Relaxed point defects in Na3VSe4 (P212121)

Each is one defect in a periodic cell, named by the atoms that it adds and removes. Nearby atoms may have rearranged, and its site needn't be the most stable one. Unless it was free, the lattice is the bulk crystal's, which may come from another functional.

One interstitial Ag atom (AgNa24Se32V8, net moment 1 μB), relaxed in r2SCAN+rVV10 with the lattice free:
65
Lattice="6.736 0.0581 10.8352 0.0023 -0.1215 -21.672 13.4698 11.0429 10.904" pbc="T T T"
Na 3.873 2.446 -16.197
Se 1.991 0.579 -14.908
Se 5.604 2.991 -13.946
Na 7.168 4.599 -11.862
Se 6.091 2.523 -10.033
Na 3.845 0.724 -9.843
Se 7.782 6.127 -9.357
V 7.191 1.24 -8.554
Se 11.245 8.011 -8.467
Se 8.981 2.424 -7.775
Se 5.75 0.623 -6.896
Se 12.113 4.827 -6.779
Na 9.615 6.333 -6.509
Se 14.047 7.926 -6.147
Na 3.961 2.494 -5.455
Na 7.305 2.858 -5.442
Se 10.679 8.455 -4.636
Na 13 10.079 -4.269
Se 2.047 0.603 -4.086
Na 12.679 6.282 -4.07
Se 9.058 4.803 -3.951
Se 5.585 2.942 -3.06
V 16.401 9.707 -3.082
V 10.538 4.205 -2.31
Se 14.531 8.449 -2.281
Na 7.317 0.866 -1.381
Se 17.944 10.304 -1.439
Se 11.324 6.092 -1.286
Na 7.262 4.67 -1.083
Se 9.49 2.908 -0.81
Na 16.268 8.188 0.041
Na 12.9 8.34 0.028
Se 6.094 2.591 0.779
Na 3.876 0.762 1.087
Se 14.691 10.395 1.316
Na 10.674 4.633 1.359
Se 7.731 6.206 1.474
V 7.174 1.299 2.268
Se 11.249 7.998 2.327
Se 8.981 2.465 3.051
V 13.025 6.799 3.106
Se 5.703 0.688 3.907
Se 12.202 4.922 4.14
Na 16.179 10.234 4.103
Na 9.644 6.386 4.295
Se 14.09 8.112 4.584
Na 7.196 2.864 5.289
Se 10.767 8.552 6.086
Na 13.018 10.175 6.59
Na 12.958 6.443 6.733
Se 9.021 4.596 6.811
Ag 9.665 6.864 7.773
V 16.36 9.733 7.765
V 10.54 4.171 8.529
Se 14.616 8.467 8.519
Se 17.854 10.317 9.396
Na 7.198 0.901 9.459
Se 11.373 6.068 9.613
Se 9.461 2.914 10.021
Na 16.26 8.163 10.862
Na 12.908 8.477 10.868
Na 10.603 4.635 12.236
Se 14.725 10.46 12.169
V 12.976 6.852 13.951
Na 16.01 10.3 15.003
